Relaxed point defects in In5SnSb3Te (P1)

Each is one defect in a periodic cell, named by the atoms that it adds and removes. Nearby atoms may have rearranged, and its site needn't be the most stable one. Unless it was free, the lattice is the bulk crystal's, which may come from another functional.

One interstitial Cl atom (ClIn50Sb30Sn10Te10, charge -1), relaxed in r2SCAN+rVV10:
101
Lattice="-6.5511 -14.6709 -0.003 -3.2763 -7.2907 14.6324 -13.0968 7.3082 -7.3228" pbc="T T T"
In -16.513 -4.371 -5.83
In -13.25 2.969 -5.817
Sn -18.056 -6.575 -5.174
Sn -14.778 0.759 -5.157
In -13.199 -1.428 -4.496
In -16.45 -8.71 -4.443
Sb -14.77 -3.652 -3.718
Sb -11.466 3.697 -3.73
In -13.19 -5.92 -3.116
In -9.933 1.417 -3.028
Sb -14.853 -8.023 -2.213
Sb -11.62 -0.717 -2.244
In -19.657 -10.146 -1.607
In -13.099 -10.143 -1.597
In -16.426 -2.818 -1.603
In -9.849 -2.801 -1.574
Te -8.266 -12.399 -0.784
Te -18.105 -5.066 -0.802
Te -11.536 -5.076 -0.843
Te -4.988 -5.058 -0.796
Te -14.814 2.276 -0.814
Te -8.266 2.292 -0.779
In -6.552 -14.65 0.014
In -9.827 -7.306 0.04
In -3.267 -7.305 0.02
In -13.141 -0.001 0.026
In -6.529 0.049 0.004
In -16.362 -7.281 0.067
Sb -11.539 -9.48 0.643
Sb -18.099 -9.445 0.632
Sb -14.871 -2.143 0.636
Sb -8.222 -2.125 0.622
Sb -4.973 -9.476 0.655
Sb -1.707 -2.136 0.684
In -13.25 -4.313 1.403
In -9.963 -11.659 1.501
In -16.548 -11.641 1.468
In -6.68 -4.329 1.495
Sn -11.517 0.816 2.117
Sn -11.515 -13.857 2.154
Sn -14.741 -6.527 2.18
Sn -8.237 -6.521 2.171
In -13.217 -8.774 2.807
In -19.749 -8.717 2.82
In -6.648 -8.705 2.81
In -3.37 -1.353 2.832
In -9.884 -1.328 2.763
In -16.457 -1.389 2.865
Sb -11.489 -3.53 3.435
Sb -14.816 -10.968 3.597
Sb -8.196 -10.949 3.596
Sb -4.928 -3.586 3.595
In -19.77 -13.23 4.216
In -13.238 -13.23 4.235
In -6.646 -13.216 4.234
In -16.485 -5.865 4.241
In -10.011 -5.863 4.232
In -3.385 -5.867 4.238
Sb -11.607 -8.135 5.016
Sb -18.144 -8.015 5.045
Sb -5.048 -8.011 5.047
Sb -14.877 -15.38 5.056
Sb -8.314 -15.344 5.063
Sb -14.846 -0.705 5.078
In -9.858 -10.186 5.727
In -13.042 -2.824 5.732
In -16.421 -10.128 5.754
In -6.536 -2.785 5.76
Te -18.117 -12.381 6.498
Te -11.565 -12.416 6.519
Cl -11.527 -5.062 6.458
Te -14.926 -5.04 6.53
Te -8.151 -5.044 6.506
In -16.365 -14.588 7.333
In -9.816 -14.62 7.347
In -13.065 -7.294 7.349
In -6.538 -7.291 7.335
Sb -11.512 -16.781 7.985
Sb -14.826 -9.468 7.967
Sb -8.294 -9.434 7.957
Sb -11.531 -2.027 8.02
In -13.234 -11.634 8.814
In -6.711 -11.601 8.791
In -9.998 -4.321 8.783
In -3.413 -4.323 8.798
Sn -14.738 -13.864 9.45
Sn -8.211 -13.831 9.461
Sn -4.935 -6.54 9.464
Sn -11.491 -6.567 9.559
In -13.164 -16.037 10.169
In -9.885 -8.721 10.202
Sb -14.755 -18.255 10.896
Sb -8.224 -18.256 10.905
Sb -11.488 -10.933 10.929
Sb -4.959 -10.918 10.907
In -6.619 -5.823 11.547
In -9.917 -13.197 11.554
Sb -11.572 -15.326 12.405
Sb -8.259 -7.976 12.393
In -9.837 -17.443 13.067
In -6.547 -10.1 13.081

One interstitial Cl atom (ClIn50Sb30Sn10Te10, charge +1), relaxed in r2SCAN+rVV10:
101
Lattice="-6.5511 -14.6709 -0.003 -3.2763 -7.2907 14.6324 -13.0968 7.3082 -7.3228" pbc="T T T"
In -16.39 -4.45 -5.845
In -13.215 2.97 -5.816
Sn -18.037 -6.564 -5.162
Sn -14.749 0.756 -5.178
In -13.183 -1.418 -4.464
In -16.488 -8.741 -4.448
Sb -14.759 -3.633 -3.692
Sb -11.483 3.687 -3.697
In -13.183 -5.89 -3.08
In -9.942 1.411 -3.053
Sb -14.851 -8.023 -2.246
Sb -11.591 -0.721 -2.232
In -19.671 -10.154 -1.57
In -16.424 -2.785 -1.581
In -9.82 -2.798 -1.557
In -13.153 -10.127 -1.482
Te -4.786 -5.047 -0.996
Te -8.258 -12.396 -0.807
Te -18.087 -5.063 -0.806
Te -11.558 -5.033 -0.788
Te -14.816 2.257 -0.819
Te -8.268 2.253 -0.785
In -9.993 -7.345 -0.057
In -16.386 -7.314 0.007
In -13.097 0.029 0.024
In -6.55 0.015 0.039
In -6.559 -14.632 0.052
Sb -4.801 -9.594 0.536
Sb -18.067 -9.493 0.648
Sb -14.803 -2.13 0.637
Sb -11.552 -9.521 0.74
Sb -8.233 -2.177 0.674
Sb -1.686 -2.145 0.673
In -6.452 -4.3 1.224
Sn -7.735 -6.768 1.423
In -16.491 -11.674 1.501
In -9.924 -11.707 1.492
In -13.265 -4.338 1.488
Sn -11.477 -13.903 2.15
Sn -14.788 -6.541 2.136
Sn -11.472 0.774 2.138
In -6.428 -8.879 2.702
In -19.713 -8.727 2.815
In -16.431 -1.354 2.804
In -3.364 -1.42 2.84
In -13.218 -8.694 2.855
In -9.834 -1.347 2.875
Sb -14.736 -10.958 3.614
Sb -8.181 -10.925 3.577
Sb -17.968 -3.591 3.552
Sb -4.971 -3.643 3.573
Sb -11.563 -3.488 3.617
Cl -8.159 -5.796 3.716
In -19.724 -13.221 4.223
In -13.146 -13.207 4.248
In -6.639 -13.205 4.238
In -16.444 -5.861 4.24
In -3.366 -5.879 4.212
Sb -8.302 -15.353 5.044
Sb -18.08 -8.026 5.023
Sb -5.073 -7.989 5.033
In -10.359 -5.615 4.955
Sb -14.82 -15.334 5.108
Sb -11.613 -8.09 5.133
Sb -14.891 -0.634 5.074
In -16.368 -10.138 5.749
In -6.593 -2.824 5.745
In -9.744 -10.117 5.771
In -13.186 -2.731 5.802
Te -18.025 -12.43 6.483
Te -11.503 -12.354 6.514
Te -14.8 -5.051 6.527
Te -8.313 -4.936 6.889
In -9.828 -14.634 7.306
In -19.568 -7.307 7.294
In -16.361 -14.657 7.379
In -13.134 -7.316 7.408
In -6.563 -7.29 7.354
Sb -11.528 -16.798 7.95
Sb -14.818 -9.487 8.004
Sb -8.229 -9.462 8.026
Sb -11.56 -2.109 8.021
In -13.193 -11.65 8.808
In -6.653 -11.67 8.819
In -3.391 -4.299 8.79
In -10.044 -4.229 9.083
Sn -8.209 -13.882 9.421
Sn -14.742 -13.849 9.477
Sn -11.507 -6.535 9.511
Sn -4.936 -6.497 9.456
In -13.159 -16.027 10.137
In -9.898 -8.693 10.186
Sb -8.189 -18.264 10.887
Sb -11.472 -10.922 10.935
Sb -14.741 -18.19 11.054
In -9.904 -13.2 11.502
In -6.648 -5.834 11.546
Sb -11.559 -15.329 12.391
Sb -8.288 -7.973 12.399
In -9.818 -17.46 13.031
In -6.453 -10.017 13.001
